Relaxed surfaces of CsCo3O6 (Cmcm)

Miller indices refer to the conventional cell with roughly a = 8.4 Å, b = 4.9 Å, c = 14.1 Å. A slab's termination, or an adsorbate's site, needn't be the most stable one. Unless it was free, the lattice is the bulk crystal's, which may come from another functional.

A (001) slab (12 Co, 4 Cs and 24 O atoms), relaxed in r2SCAN:
40
Lattice="4.8558 0 0 0 8.4067 0 0 0 30.4053" pbc="T T F"
Cs 1.671 0 8.495
O 3.23 2.788 10.748
O 0.796 4.203 10.741
O 3.23 5.618 10.748
O 3.256 0 10.768
O 0.809 1.389 10.757
O 0.809 7.018 10.757
Co 0.006 0 11.731
Co 2.431 1.408 11.715
Co 4.849 2.806 11.677
Co 2.417 4.203 11.66
Co 4.849 5.601 11.677
Co 2.431 6.998 11.715
O 1.611 2.811 12.628
O 4.034 4.203 12.615
O 1.611 5.595 12.628
O 1.617 0 12.66
O 4.054 1.411 12.653
O 4.054 6.996 12.653
Cs 3.201 0 15.219
Cs 0.773 4.203 15.186
O 4.045 4.203 17.746
O 1.606 0 17.79
O 4.039 1.392 17.777
O 1.626 2.793 17.752
O 1.626 5.614 17.752
O 4.039 7.015 17.777
Co 4.845 0 18.745
Co 2.421 1.397 18.728
Co 0.003 2.795 18.69
Co 2.434 4.203 18.674
Co 0.003 5.612 18.69
Co 2.421 7.01 18.728
O 3.237 2.815 19.648
O 0.828 4.203 19.638
O 3.237 5.592 19.648
O 3.224 0 19.664
O 0.802 1.415 19.658
O 0.802 6.992 19.658
Cs 4.099 4.203 21.91
